Relaxed surfaces of TaTiP2 (R-3m)

Miller indices refer to the conventional cell with roughly a = 3.4 Å, c = 41.1 Å. A slab's termination, or an adsorbate's site, needn't be the most stable one. Unless it was free, the lattice is the bulk crystal's, which may come from another functional.

A (0001) slab (4 P, 2 Ta and 2 Ti atoms), relaxed in r2SCAN:
8
Lattice="3.362 0 0 -1.681 2.9116 0 0 0 26.4442" pbc="T T F"
P 0 0 7.485
Ti 0 1.941 8.82
P 1.681 0.971 10.549
Ta 0 1.941 12.113
Ta 0 0 14.331
P 1.681 0.971 15.895
Ti 0 0 17.624
P 0 1.941 18.959
